Relaxed point defects in KTbPdO3 (C2/m)

Each is one defect in a periodic cell, named by the atoms that it adds and removes. Nearby atoms may have rearranged, and its site needn't be the most stable one. Unless it was free, the lattice is the bulk crystal's, which may come from another functional.

O in place of one Tb atom (K12O37Pd12Tb11, charge +1), loosely relaxed in r2SCAN:
72
Lattice="4.6251 -5.8324 7.1158 4.6251 5.8324 7.1158 -8.3211 -5.8324 7.0322" pbc="T T T"
O -0.437 -0.024 2.574
Pd -1.35 -1.933 5.046
O 1.979 -0.064 5.217
O 0.477 -2.234 5.587
K -3.564 -3.826 6.458
K 2.878 2.068 6.539
K 2.879 -2.078 6.701
K 0.054 -0.025 7.267
K -0.081 -4 7.522
K -6.625 -5.863 7.749
O -4.263 -1.848 8.668
O -4.274 -5.873 8.76
O 2.277 -3.979 8.815
O -2.468 -3.866 8.816
O 2.197 -0.031 8.762
O 2.259 4.017 8.782
O 3.983 1.986 8.903
Pd -2.3 -5.806 9.097
Pd -2.272 -1.921 9.081
Pd 4.168 0.017 9.099
Pd 4.237 -3.972 9.243
Pd 4.229 3.935 9.225
O 4.065 -1.962 9.282
O 6.176 -3.619 9.591
O -2.37 -0.015 9.564
O 6.172 3.574 9.61
O -0.319 -5.78 9.722
O -0.328 -2.029 9.696
O 6.143 0.029 9.71
O -0.324 1.964 9.703
Tb -4.621 -3.769 9.858
Tb -4.617 -7.895 9.965
Tb 1.87 1.961 9.963
Tb 1.871 -1.942 10.087
Tb 1.901 -5.835 10.247
Tb -0.971 -7.78 11.114
Tb -0.933 -3.873 11.067
Tb 5.486 -1.928 11.149
Tb 5.522 1.916 11.103
Tb -0.948 0.007 11.304
O -5.25 -5.797 11.398
O 1.271 -7.785 11.49
O 1.255 -3.884 11.54
O 1.24 -0.002 11.548
O -3.221 -3.86 11.641
O 3.283 1.955 11.721
O -3.294 -7.8 11.823
O 3.223 -1.951 11.928
Pd -3.266 -9.749 12.133
Pd -3.338 -5.814 12.051
Pd -3.244 -1.931 12.084
Pd 3.197 0.019 12.137
Pd 3.253 -3.916 12.198
O -1.376 -5.825 12.442
O 2.876 -5.843 12.37
O -1.292 -9.639 12.499
O -1.267 -2.029 12.485
O -3.026 -0.009 12.468
O 5.179 0.005 12.511
O 5.097 -3.637 12.695
K 1.06 -1.965 13.726
K 0.846 -5.805 13.848
K 7.495 -0.004 13.827
K -2.031 -7.721 14.531
K -1.992 -3.923 14.499
K 4.511 -1.832 14.653
O 0.381 -3.928 15.816
Pd 2.37 -3.931 16.198
O 2.309 -1.939 16.35
Tb -0.01 -5.841 17.233
O -0.596 -7.689 18.571
O -0.607 -3.987 18.613

O in place of one Tb atom (K12O37Pd12Tb11, charge -1), loosely relaxed in r2SCAN:
72
Lattice="4.6251 -5.8324 7.1158 4.6251 5.8324 7.1158 -8.3211 -5.8324 7.0322" pbc="T T T"
O 0.023 0.034 2.415
O 0.629 0.016 3.655
O -1.243 -0.029 4.795
Pd -1.424 -1.983 5.094
O -1.857 -3.897 5.201
O 0.422 -2.363 5.638
K 2.802 -1.866 6.457
K 2.84 1.998 6.753
K -3.797 -3.813 6.852
K 0.171 0.021 7.074
K -6.548 -5.874 7.376
K -0.223 -4.018 7.593
O -4.364 -5.812 8.745
O 2.277 -4.109 8.753
O 3.875 -1.973 8.795
O 2.164 0.057 8.755
O 2.305 4.05 8.816
O -1.777 -0.016 8.858
Pd 4.274 -3.869 9.13
Pd -2.273 -1.924 9.083
Pd 4.125 -0.019 9.148
Pd -2.382 -5.791 9.152
Pd 4.303 3.893 9.228
O 3.995 1.947 9.529
O -2.6 -3.838 9.554
O 6.188 -3.456 9.576
O 6.222 3.516 9.629
O -0.387 -5.813 9.74
O -0.325 -2.135 9.713
O 6.116 -0.039 9.755
Tb 1.857 -2.013 9.947
Tb -4.659 -7.693 10.141
Tb 1.808 -5.831 10.169
Tb 1.82 1.992 10.218
Tb -4.787 -4.015 10.287
Tb -0.909 -0.024 10.993
Tb -1.018 -7.766 11.143
Tb 5.531 -1.916 11.19
Tb -0.999 -3.88 11.263
Tb 5.542 1.906 11.257
O 1.213 -7.679 11.533
O -5.097 -5.832 11.539
O 1.256 -3.928 11.521
O 1.228 -0.078 11.457
O 3.26 -1.936 11.709
O -3.2 -7.786 11.964
Pd -3.259 -9.772 12.09
Pd -3.253 -1.936 12.079
Pd 3.155 -0.002 12.131
Pd -3.192 -5.82 12.174
Pd 3.262 -3.871 12.151
O -1.278 -9.78 12.442
O -3.159 -3.867 12.427
O -1.265 -1.88 12.466
O -1.192 -5.849 12.557
O 5.141 0.016 12.58
O 5.13 -3.518 12.725
K 1.164 -5.827 13.718
K 1.053 -1.951 13.736
K 7.524 -0.011 13.741
K -1.978 -7.697 14.528
K -1.934 -4.004 14.673
K 4.495 -1.841 14.708
O 0.402 -7.58 15.742
O 0.431 -4.04 15.743
Pd 2.394 -3.925 16.145
O 2.128 -1.96 16.401
O 4.325 -3.733 16.826
Tb -0.01 -5.83 17.045
O -0.612 -3.91 18.633
O -0.613 -7.816 18.661
O 1.47 -5.86 18.738

O in place of one Tb atom (K12O37Pd12Tb11, charge -3), loosely relaxed in r2SCAN:
72
Lattice="4.6251 -5.8324 7.1158 4.6251 5.8324 7.1158 -8.3211 -5.8324 7.0322" pbc="T T T"
O 0.35 0.01 2.191
O 1.608 0.05 3.032
O -1.419 -3.909 4.775
Pd -1.389 -1.978 5.09
O 0.501 -2.294 5.65
K -3.612 -3.807 6.65
K 2.791 -1.917 6.662
K 2.886 1.979 6.652
K 0.162 0.009 7.06
K -6.452 -5.802 7.214
K -0.134 -4.004 7.619
O -4.315 -5.786 8.683
O -4.259 -1.825 8.682
O 2.12 0.009 8.808
O 2.335 4.143 8.847
O 2.295 -4.155 8.853
O -1.777 -0.022 8.862
Pd -2.375 -5.825 9.145
O 3.823 -1.99 9.083
Pd -2.281 -1.94 9.089
O 3.888 1.98 9.122
Pd 4.32 -3.899 9.233
Pd 4.087 -0.012 9.197
Pd 4.366 3.907 9.258
O -2.595 -3.857 9.528
O 6.155 -3.219 9.561
O -0.324 -2.13 9.708
O 6.21 3.279 9.654
O -0.376 -5.839 9.772
O 6.071 -0.026 9.826
Tb -4.926 -4.003 10.148
Tb 1.845 -2.052 10.105
Tb 1.865 2.058 10.08
Tb -4.924 -7.423 10.243
Tb 1.818 -5.848 10.285
Tb -0.899 0.011 10.969
Tb -1.043 -7.792 11.151
Tb -0.996 -3.886 11.24
Tb 5.464 -1.913 11.267
Tb 5.484 1.887 11.265
O 1.19 -7.819 11.531
O 1.212 -3.869 11.573
O -5.239 -2.01 11.57
O 1.204 0.01 11.564
O -5.046 -5.638 11.675
O 3.204 -1.938 11.899
Pd -3.298 -9.732 12.067
O -3.496 -7.759 12.067
Pd -3.226 -1.941 12.084
Pd -3.156 -5.795 12.189
O 3.01 -5.841 12.196
Pd 3.242 -3.871 12.219
Pd 3.14 -0.005 12.242
O -1.296 -9.694 12.438
O -1.232 -1.831 12.431
O -1.163 -5.938 12.539
O -2.934 -3.856 12.457
O 5.146 -0.018 12.677
O 5.142 -3.546 12.77
K 1.066 -5.921 13.804
K 1.017 -2.032 13.816
K 7.572 -0.016 13.836
K -2.044 -7.653 14.519
K -1.92 -4.111 14.726
K 4.498 -1.839 14.723
O 0.423 -4.188 15.734
Pd 2.353 -3.937 16.163
O 1.975 -1.99 16.507
O 4.308 -3.702 16.795
Tb -0.053 -5.859 17.128
O -0.656 -4.01 18.714
O 1.503 -5.839 18.763

O in place of one Tb atom (K12O37Pd12Tb11, charge -2, atomic moments summing to 0.9 μB), loosely relaxed in r2SCAN:
72
Lattice="4.6251 -5.8324 7.1158 4.6251 5.8324 7.1158 -8.3211 -5.8324 7.0322" pbc="T T T"
O 0.227 0.005 2.441
O 1.384 0.022 3.154
O -1.453 -3.91 4.874
Pd -1.39 -1.965 5.096
O 0.506 -2.266 5.608
K 2.817 -1.87 6.562
K -3.623 -3.833 6.668
K 2.879 1.968 6.705
K 0.133 0.021 7.071
K -6.518 -5.807 7.286
K -0.138 -3.988 7.597
O -4.391 -5.767 8.738
O -4.252 -1.825 8.711
O 2.303 -4.159 8.846
O 2.144 0.012 8.775
O 3.835 -2.009 8.94
O -1.793 -0.016 8.88
O 2.336 4.111 8.852
Pd -2.406 -5.814 9.147
Pd -2.277 -1.931 9.092
Pd 4.305 -3.888 9.224
Pd 4.111 -0.039 9.163
Pd 4.349 3.893 9.239
O 3.943 1.959 9.286
O -2.572 -3.85 9.53
O 6.19 -3.304 9.574
O 6.229 3.33 9.614
O -0.417 -5.842 9.749
O -0.321 -2.117 9.702
O 6.09 -0.039 9.789
Tb 1.849 -2.042 10.05
Tb 1.857 2.019 10.146
Tb -4.808 -7.517 10.218
Tb -4.804 -3.929 10.218
Tb 1.775 -5.854 10.272
Tb -0.903 0.005 10.993
Tb -1.067 -7.795 11.152
Tb -0.998 -3.874 11.25
Tb 5.466 1.888 11.249
Tb 5.497 -1.909 11.254
O 1.216 -0.001 11.542
O 1.179 -7.807 11.55
O -5.044 -5.696 11.636
O 1.216 -3.869 11.556
O -5.237 -1.994 11.596
O 3.223 -1.941 11.827
O -3.326 -7.758 11.993
Pd -3.289 -9.748 12.106
O 3.034 -5.834 12.118
Pd -3.238 -1.923 12.107
Pd -3.156 -5.791 12.211
Pd 3.255 -3.87 12.183
Pd 3.151 -0.024 12.23
O -2.992 -3.846 12.434
O -1.246 -1.828 12.45
O -1.293 -9.733 12.461
O -1.161 -5.897 12.553
O 5.153 -3.554 12.739
O 5.146 -0.022 12.652
K 1.099 -5.906 13.787
K 1.023 -2.027 13.782
K 7.519 0.001 13.801
K -1.98 -7.68 14.53
K -1.919 -4.099 14.694
K 4.499 -1.855 14.721
O 0.422 -4.144 15.729
Pd 2.359 -3.932 16.155
O 1.991 -1.98 16.442
O 4.309 -3.718 16.809
Tb -0.043 -5.827 17.108
O -0.646 -3.951 18.689
O 1.481 -5.84 18.77

O in place of one Pd atom (K12O37Pd11Tb12, charge -2), loosely relaxed in r2SCAN:
72
Lattice="4.6251 -5.8324 7.1158 4.6251 5.8324 7.1158 -8.3211 -5.8324 7.0322" pbc="T T T"
O -0.534 -0.02 2.281
O 1.538 -1.947 2.726
Tb 0.771 -0.163 4.204
Pd -1.468 -2.04 5.025
O 2.769 -0.513 5.144
O 0.62 1.834 5.443
O 0.475 -2.061 5.506
K -3.55 -3.917 6.434
K 3.123 1.737 6.485
K 2.902 -2.204 6.854
K -0.08 -3.907 7.491
K -6.592 -5.818 7.594
K -0.092 -0.035 7.551
O -4.204 -5.845 8.594
O -2.463 -3.832 8.733
O 2.263 3.849 8.671
O 2.204 -3.934 8.837
O 2.232 0.015 8.757
O 4.493 1.918 8.947
Pd -2.262 -5.773 9.038
Pd -2.24 -1.903 9.072
Pd 4.229 3.856 9.123
Pd 4.211 -3.854 9.174
Pd 4.199 -0.009 9.185
O -2.319 -7.705 9.44
O -2.312 0.024 9.48
O 6.191 -3.623 9.611
O -0.282 -1.975 9.645
O 3.989 -1.925 9.569
O -0.288 -5.741 9.667
O -0.279 1.884 9.658
O 6.195 -0.044 9.815
Tb -4.515 -3.749 9.879
Tb 1.853 1.98 9.929
Tb 1.891 -5.826 10.166
Tb 1.805 -1.973 10.244
Tb -4.536 -7.663 10.285
O -5.348 -5.592 10.93
Tb 5.572 1.927 11.086
Tb -0.974 -4.017 11.177
Tb -1.021 -7.614 11.316
Tb 5.559 -1.985 11.269
Tb -0.982 0.001 11.282
O 1.241 -7.855 11.424
O 1.288 -3.788 11.594
O 1.247 -0.116 11.592
O -3.163 -3.947 11.692
O 3.288 1.88 11.667
Pd -3.202 -2.01 12.046
O -3.162 -7.706 12.097
O 3.123 -5.869 12.078
Pd 3.247 -0.03 12.142
Pd -3.224 -9.669 12.157
Pd 3.251 -3.888 12.208
O -3.157 -0.011 12.207
O 3.502 -1.959 12.442
O -1.249 -9.68 12.533
O -0.938 -5.766 12.476
O -1.223 -2.012 12.483
O 5.228 0.07 12.547
K 1.07 -1.977 13.842
K 7.548 -0.04 13.828
K 1.17 -5.761 13.882
K -1.793 -3.959 14.445
K -1.979 -7.586 14.576
K 4.524 -1.915 14.784
O 0.398 -7.59 15.805
O 0.381 -3.843 15.947
Pd 2.372 -3.852 16.271
Tb 0.085 -5.794 17.319
O -0.558 -7.774 18.612
O -0.596 -3.883 18.689

K in place of one O atom (K13O35Pd12Tb12, charge +1), loosely relaxed in r2SCAN:
72
Lattice="4.6251 -5.8324 7.1158 4.6251 5.8324 7.1158 -8.3211 -5.8324 7.0322" pbc="T T T"
O -0.484 -0.001 2.377
O 1.578 -1.921 2.642
O 1.578 1.92 2.64
Tb 0.953 0.001 4.143
O -1.481 -3.869 4.819
Pd -1.342 -1.913 5.004
O -1.075 0.001 5.251
O 0.624 -2.032 5.431
O -5.853 -4.003 5.494
K -3.504 -3.188 6.619
K 2.921 -1.972 6.718
K 2.921 1.978 6.714
K -6.923 -5.833 7.527
K -0.182 -3.976 7.569
K -0.058 -0.002 7.592
O 2.234 -3.898 8.727
O 2.255 0 8.7
O 2.234 3.898 8.725
O -4.314 -1.891 8.771
Pd -2.722 -5.834 9.062
Pd 4.212 -3.9 9.144
O -2.238 0 9.146
Pd 4.219 -0.001 9.11
Pd 4.211 3.899 9.145
Pd -2.331 -1.954 9.16
O -2.44 -3.889 9.262
O 4.146 -1.946 9.335
O 4.147 1.945 9.329
O -0.341 -2.019 9.739
O -0.256 -5.835 9.817
O 6.162 0 9.814
Tb 1.889 -1.962 10.063
Tb 1.889 1.96 10.06
Tb -4.6 -7.939 10.249
Tb 1.889 -5.834 10.168
Tb -4.599 -3.724 10.24
Tb -0.984 0 11.035
Tb -0.956 -7.657 11.068
Tb -0.954 -4.01 11.058
Tb 5.476 -1.916 11.22
Tb 5.476 1.919 11.218
O 1.24 0.001 11.38
O 1.292 -7.652 11.528
O -5.153 -5.832 11.451
O 1.292 -4.013 11.526
O 3.137 -1.962 11.942
O -3.09 -7.791 12.033
O -3.092 -3.873 12.01
Pd 3.283 -3.918 12.12
Pd 3.165 0.001 12.149
Pd -3.211 -9.751 12.22
Pd -3.219 -5.831 12.17
Pd -3.21 -1.914 12.221
O 5.249 -3.799 12.547
O -1.247 -5.83 12.574
O -1.228 -1.829 12.611
O 5.137 -0.001 12.578
K 1.117 -2.649 13.734
K 1.108 -5.831 13.761
K 0.376 0.003 13.765
K 7.457 0.006 13.792
K -1.993 -7.772 14.605
K -1.993 -3.896 14.599
K 4.437 -1.859 14.691
O 0.309 -3.94 15.889
Pd 2.293 -3.879 16.277
O 2.175 -1.946 16.4
O 4.283 -3.814 16.856
Tb 0.031 -5.832 17.174
O -0.591 -7.79 18.678
O -0.592 -3.875 18.682
O 1.399 -5.832 18.977

K in place of one O atom (K13O35Pd12Tb12, charge +3), loosely relaxed in r2SCAN:
72
Lattice="4.6251 -5.8324 7.1158 4.6251 5.8324 7.1158 -8.3211 -5.8324 7.0322" pbc="T T T"
O 1.583 -1.92 2.567
O 1.584 1.917 2.565
Tb 0.984 0.001 3.863
O -1.158 -0.001 4.568
Pd -1.345 -1.907 4.963
O -1.635 -3.86 5.159
O 0.633 -1.947 5.368
K -3.645 -3.038 6.645
K 2.907 -1.941 6.758
K 2.905 1.944 6.76
K -6.77 -5.834 7.411
K 0.022 -0.007 7.364
K -0.176 -3.86 7.567
O 2.225 -3.833 8.745
O 2.225 3.833 8.745
O 2.215 -0.001 8.777
O 4.088 -5.834 8.956
O -2.682 -3.903 9.067
Pd 4.206 -3.866 9.134
O -1.963 0 9.068
Pd 4.206 3.864 9.136
Pd -2.314 -1.941 9.2
Pd 4.17 -0.001 9.224
Pd -2.315 -5.832 9.309
O 4.114 -1.956 9.552
O 4.113 1.954 9.553
O -0.338 -5.833 9.766
O -0.357 -2.092 9.788
O 6.126 0 9.909
Tb 1.946 -5.833 9.984
Tb 1.871 -1.969 10.175
Tb 1.87 1.967 10.174
Tb -4.662 -8.053 10.271
Tb -4.663 -3.613 10.273
O -5.057 -5.833 11.14
Tb -0.931 0.002 11.072
Tb -0.922 -7.756 11.177
Tb -0.922 -3.906 11.177
Tb 5.458 -1.89 11.352
O 1.244 -0.001 11.448
Tb 5.459 1.893 11.351
O 1.275 -7.653 11.498
O 1.276 -4.011 11.499
O -3.123 -7.791 11.972
O -3.125 -3.872 11.971
Pd -3.194 -5.832 12.078
Pd 3.282 -3.927 12.078
Pd 3.193 0 12.144
Pd -3.195 -9.749 12.236
Pd -3.194 -1.915 12.236
O 2.998 -1.972 12.273
O 5.259 -3.888 12.483
O -1.203 -9.777 12.6
O -1.245 -5.831 12.6
O -1.202 -1.888 12.599
O 5.136 0.002 12.654
K 1.149 -5.831 13.741
K 0.982 -2.791 13.759
K 7.488 0.005 13.769
K 0.769 0.007 13.925
K -2.049 -7.703 14.668
K -2.05 -3.965 14.668
K 4.451 -1.974 14.683
O 0.326 -7.611 15.935
O 0.327 -4.053 15.932
O 1.944 -1.929 16.184
Pd 2.312 -3.891 16.315
O 4.268 -3.741 16.904
Tb -0.037 -5.832 17.26
O -0.602 -7.751 18.737
O -0.602 -3.912 18.736
O 1.498 -5.832 18.972

K in place of one O atom (K13O35Pd12Tb12, charge +2, atomic moments summing to 0.9 μB), loosely relaxed in r2SCAN:
72
Lattice="4.6251 -5.8324 7.1158 4.6251 5.8324 7.1158 -8.3211 -5.8324 7.0322" pbc="T T T"
O 1.596 -1.897 2.572
O 1.595 1.894 2.569
Tb 0.99 0 3.886
O -1.151 -0.001 4.587
Pd -1.348 -1.912 4.967
O -1.645 -3.863 5.158
O 0.628 -1.961 5.379
O -5.829 -3.955 5.485
K -3.666 -3.029 6.647
K 2.909 -1.934 6.747
K 2.909 1.937 6.75
K -6.758 -5.834 7.41
K 0.034 -0.007 7.358
K -0.212 -3.896 7.588
O 2.231 -3.827 8.736
O 2.232 3.827 8.735
O 2.226 -0.001 8.763
O 4.076 -5.833 8.927
O -2.706 -3.866 9.059
Pd 4.213 -3.873 9.136
O -1.908 -0.001 9.063
Pd 4.213 3.871 9.137
Pd -2.325 -1.919 9.198
Pd 4.178 -0.001 9.223
Pd -2.401 -5.832 9.297
O 4.126 -1.959 9.553
O 4.124 1.958 9.555
O -0.3 -5.833 9.788
O -0.352 -2.102 9.779
O 6.131 0 9.915
Tb 1.937 -5.833 9.993
Tb 1.865 -1.976 10.17
Tb 1.863 1.974 10.17
Tb -4.625 -8.015 10.262
Tb -4.627 -3.651 10.263
Tb -0.933 -7.712 11.113
Tb -0.933 -3.951 11.115
Tb -0.937 0.001 11.073
O -5.107 -5.833 11.287
Tb 5.474 1.897 11.349
Tb 5.472 -1.894 11.35
O 1.249 -0.002 11.425
O 1.28 -7.657 11.492
O 1.281 -4.006 11.493
O -3.103 -7.79 11.984
O -3.104 -3.874 11.982
Pd -3.203 -5.832 12.136
Pd 3.279 -3.921 12.082
Pd 3.197 0.002 12.126
Pd -3.192 -9.745 12.236
Pd -3.193 -1.919 12.237
O 2.99 -1.969 12.271
O 5.254 -3.874 12.494
O -1.239 -5.832 12.604
O -1.204 -1.878 12.6
O 5.139 0.002 12.65
K 1.155 -5.829 13.741
K 0.963 -2.796 13.762
K 7.488 0.004 13.758
K 0.773 0.01 13.911
K -2.039 -7.712 14.664
K -2.039 -3.956 14.663
K 4.415 -1.942 14.702
O 0.314 -7.592 15.933
O 0.315 -4.072 15.929
O 1.923 -1.966 16.177
Pd 2.301 -3.914 16.312
O 4.272 -3.732 16.894
Tb -0.029 -5.832 17.26
O -0.6 -7.773 18.734
O -0.6 -3.892 18.733
O 1.486 -5.832 18.979

K in place of one Tb atom (K13O36Pd12Tb11, charge -2), relaxed in r2SCAN:
72
Lattice="4.6251 -5.8324 7.1158 4.6251 5.8324 7.1158 -8.3211 -5.8324 7.0322" pbc="T T T"
K 0.841 -0.001 4.12
O -1.369 -3.895 4.817
Pd -1.424 -1.963 5.111
O 0.511 -2.178 5.63
K -3.578 -3.879 6.636
K 2.89 -1.91 6.643
K 2.89 1.912 6.643
K -0.096 0 7.426
K -6.617 -5.834 7.535
K -0.118 -3.942 7.542
O -4.247 -5.832 8.655
O -4.239 -1.929 8.7
O 2.225 -0.002 8.727
O 2.208 -3.845 8.757
O 2.207 3.841 8.759
O 3.907 -5.835 8.92
Pd -2.268 -5.834 9.054
Pd 4.218 -3.898 9.102
Pd -2.258 -1.95 9.054
Pd 4.224 -0.003 9.085
Pd 4.217 3.893 9.104
O -2.369 -3.891 9.309
O -2.3 -0.001 9.269
O 4.142 -1.951 9.362
O 4.142 1.946 9.362
O 6.215 -3.74 9.639
O 6.214 3.737 9.638
O -0.299 -5.833 9.714
O -0.307 -1.954 9.709
O 6.196 -0.003 9.726
O -0.308 1.952 9.71
Tb -4.604 -7.741 10.104
Tb 1.922 -5.834 10.122
Tb -4.604 -3.926 10.106
Tb 1.905 -1.964 10.09
Tb 1.905 1.959 10.09
Tb -0.956 0.001 11.144
Tb -0.943 -7.777 11.157
Tb -0.942 -3.887 11.156
Tb 5.502 -1.985 11.211
Tb 5.502 1.983 11.21
O 1.235 -7.829 11.515
O -5.027 -5.831 11.48
O 1.235 -3.836 11.517
O 1.215 0 11.567
O 3.256 -1.937 11.933
O -3.151 -7.783 11.973
O -3.141 -3.882 11.977
Pd -3.255 -9.727 12.171
Pd -3.164 -5.832 12.165
O 2.933 -5.832 12.162
Pd 3.2 -3.869 12.228
Pd -3.255 -1.938 12.17
Pd 3.175 0.001 12.211
O -1.267 -9.744 12.524
O -1.172 -5.835 12.531
O -1.266 -1.919 12.524
O 5.17 -0.001 12.541
O 5.136 -3.655 12.747
K 7.474 0 13.696
K 1.015 -5.832 13.83
K 1.048 -1.943 13.752
K -1.953 -7.778 14.605
K -1.953 -3.897 14.605
K 4.505 -1.894 14.66
O 0.386 -3.906 15.815
Pd 2.366 -3.885 16.171
O 2.255 -1.944 16.425
Tb 0.052 -5.833 17.163
O -0.589 -7.801 18.637
O -0.589 -3.866 18.636
O 1.411 -5.832 19.008

K in place of one Pd atom (K13O36Pd11Tb12, charge -1), loosely relaxed in r2SCAN:
72
Lattice="4.6251 -5.8324 7.1158 4.6251 5.8324 7.1158 -8.3211 -5.8324 7.0322" pbc="T T T"
O 1.521 -1.934 2.609
O 1.522 1.936 2.611
Tb 0.854 0.002 4.045
O -3.372 -2.012 4.379
O -1.295 -3.888 4.833
Pd -1.428 -1.949 5.053
O 0.553 -1.923 5.427
K -3.567 -3.886 6.625
K 2.802 -2.132 6.66
K 2.805 2.142 6.658
K -6.589 -5.835 7.438
K -0.146 -3.889 7.519
K -0.112 -0.002 7.497
O -4.244 -5.829 8.663
O 2.204 -3.878 8.701
O -4.239 -1.96 8.715
O 2.239 0.002 8.695
O 2.203 3.883 8.701
Pd -2.261 -5.831 9.028
Pd 4.189 -3.894 9.079
Pd -2.255 -1.959 9.052
Pd 4.194 0.001 9.147
Pd 4.189 3.896 9.078
O -2.347 0.001 9.213
O 4.042 -5.831 9.295
O -2.348 -3.897 9.341
O 4.156 -1.947 9.29
O 4.153 1.95 9.292
O -0.302 -5.832 9.627
O -0.28 -1.892 9.635
O -0.281 1.896 9.635
O 6.175 0.002 9.737
Tb 1.855 -5.832 10.098
Tb 1.875 -1.956 10.099
Tb 1.874 1.959 10.099
Tb -4.562 -7.673 10.17
Tb -4.56 -3.991 10.173
Tb -0.966 0.003 11.101
Tb -1.007 -7.679 11.226
Tb -1.006 -3.98 11.229
Tb 5.523 -1.944 11.157
Tb 5.523 1.95 11.157
O -5.329 -5.831 11.35
O 1.254 -3.816 11.496
O 1.251 0.003 11.528
O 3.33 -1.94 11.948
O -3.2 -7.769 11.98
O 3.115 -5.83 11.985
O -3.2 -3.892 11.985
Pd -3.249 -9.703 12.082
Pd -3.249 -1.957 12.083
Pd 3.197 -3.879 12.17
Pd 3.21 0.002 12.193
O -1.049 -5.83 12.436
O -1.258 -9.719 12.486
O 5.179 -3.906 12.542
O -1.258 -1.941 12.487
O 5.203 0.003 12.545
K -3.502 -5.832 13.284
K 1.059 -1.935 13.741
K 7.551 0.003 13.74
K 1.111 -5.83 13.784
K -1.864 -7.984 14.633
K -1.864 -3.682 14.633
K 4.479 -1.948 14.633
O 0.386 -3.87 15.829
Pd 2.37 -3.872 16.167
O 2.274 -1.933 16.45
Tb 0.08 -5.831 17.154
O -0.616 -7.794 18.621
O -0.617 -3.867 18.623
O 1.44 -5.83 18.999

Tb in place of one O atom (K12O35Pd12Tb13, charge +1), loosely relaxed in r2SCAN:
72
Lattice="4.6251 -5.8324 7.1158 4.6251 5.8324 7.1158 -8.3211 -5.8324 7.0322" pbc="T T T"
O 1.637 -1.891 2.857
O 1.639 1.886 2.859
Tb 1.03 -0.003 4.184
O -1.454 -3.867 4.995
Pd -1.449 -1.893 5.002
O 0.508 -1.906 5.544
K -3.56 -3.756 6.724
K 2.92 -1.957 6.761
K 2.922 1.958 6.768
K -6.07 -5.842 7.414
Tb 4.026 -5.811 7.453
K -0.107 -3.842 7.544
K -0.135 0.002 7.555
O 2.521 -4.395 8.261
O -4.282 -1.918 8.748
O -4.199 -5.834 8.846
O 2.196 0.002 8.773
Pd -2.239 -5.833 9.09
Pd -2.28 -1.93 9.104
Pd 4.38 -4.096 9.219
Pd 4.389 4.103 9.193
O -2.304 -3.882 9.293
Pd 4.153 0.005 9.304
O 4.028 -1.961 9.385
O -2.424 -0.001 9.405
O 4.017 1.972 9.406
O -0.296 -5.833 9.679
O -0.311 -1.94 9.707
O -0.312 1.938 9.706
Tb 1.849 -5.831 9.951
O 6.106 -0.001 10.035
Tb -4.498 -7.788 10.185
Tb -4.495 -3.884 10.193
Tb 1.864 -1.818 10.198
Tb 1.859 1.812 10.21
Tb -0.935 -7.761 11.124
Tb -0.934 -3.903 11.131
Tb 5.398 -2.12 11.19
Tb -1.046 -0.004 11.2
Tb 5.39 2.117 11.204
O 1.298 -7.775 11.296
O 1.3 -3.888 11.303
O -5.244 -2.069 11.519
O 1.092 -0.006 11.46
O -5.139 -5.831 11.665
O 3.353 -5.831 11.668
O -3.063 -7.787 11.999
O -3.056 -3.883 12.012
Pd 3.181 -3.935 12.12
O 3.19 -1.96 12.091
Pd -3.266 -9.711 12.202
Pd -3.173 -5.835 12.235
Pd -3.264 -1.957 12.204
Pd 2.956 0.001 12.296
O -1.257 -9.778 12.545
O -1.158 -5.837 12.518
O -1.254 -1.89 12.547
O 5.139 -3.924 12.657
O 4.748 0.012 12.799
K 6.892 -0.017 12.835
K 1.105 -5.834 13.76
K 1.073 -2.081 13.832
K -2.009 -7.778 14.656
K -2.011 -3.896 14.661
K 4.524 -1.986 14.653
O 7.159 -1.41 15.356
O 0.344 -3.917 15.864
Pd 2.346 -3.905 16.218
O 2.322 -1.952 16.397
Tb 0.015 -5.835 17.192
O -0.624 -3.771 18.642
O 1.104 -5.834 19.374

Tb in place of one O atom (K12O35Pd12Tb13, charge +3), loosely relaxed in r2SCAN:
72
Lattice="4.6251 -5.8324 7.1158 4.6251 5.8324 7.1158 -8.3211 -5.8324 7.0322" pbc="T T T"
O -0.343 -0.014 2.328
O 1.624 -2.039 2.767
Tb 0.957 -0.092 4.155
Pd -1.458 -2.01 5.096
O -1.129 -0.064 5.07
O -1.954 -3.947 5.222
O 0.524 -2.108 5.531
O -5.661 -4.378 5.723
Tb -3.615 -4.803 6.378
K 2.894 -1.967 6.635
K 2.965 1.892 6.699
K -6.674 -6.072 7.603
K -0.189 -3.965 7.572
K -0.113 -0.031 7.609
O -3.016 -3.847 8.325
Pd -2.75 -5.824 8.735
O 2.236 -3.968 8.743
O 2.291 3.842 8.752
O 2.171 0.07 8.89
Pd -2.434 -2.001 9.008
O 3.928 -1.939 8.985
Pd 4.213 -3.89 9.14
Pd 4.26 3.828 9.232
Pd 4.151 0.002 9.304
O -2.342 -0.069 9.515
O -0.208 -5.708 9.744
O 6.178 -3.803 9.696
O -0.401 -2.121 9.686
O 4.121 1.914 9.71
O 6.157 -0.03 9.892
Tb -4.647 -3.735 10.04
Tb 1.899 -2.038 10.011
Tb 1.839 2.044 10.094
Tb 2.016 -5.812 10.151
Tb -4.501 -7.978 10.251
Tb -0.9 -7.519 10.8
Tb -0.811 -3.989 11.102
Tb 5.587 -1.987 11.151
Tb -0.995 -0.295 11.232
O -5.083 -5.917 11.34
O 1.286 -7.653 11.398
Tb 5.623 1.918 11.354
O 1.363 -3.929 11.544
O -3.049 -3.964 11.609
O -5.191 -2.072 11.567
O 1.186 -0.316 11.726
O 3.413 -1.977 11.765
O -2.818 -7.901 11.985
Pd -3.13 -5.89 12.043
Pd 3.345 -3.915 12.131
Pd -3.21 -2.071 12.158
Pd 3.201 -0.072 12.169
Pd -3.045 -9.861 12.298
O -1.154 -5.814 12.532
O 5.31 -3.898 12.531
O -1.242 -2.078 12.585
O 5.157 0.032 12.583
K 0.193 -7.933 13.58
K 1.113 -2.336 13.718
K 1.266 -5.4 13.843
K 7.431 -0.075 13.932
K 4.537 -1.926 14.58
K -2.263 -7.565 14.697
K -1.97 -3.977 14.678
O 0.349 -3.965 15.939
O 0.213 -7.558 15.987
Pd 2.329 -3.913 16.32
O 2.217 -1.912 16.269
O 4.287 -3.799 16.89
Tb 0.044 -5.817 17.375
O -0.422 -3.839 18.776
O 1.171 -5.95 19.426
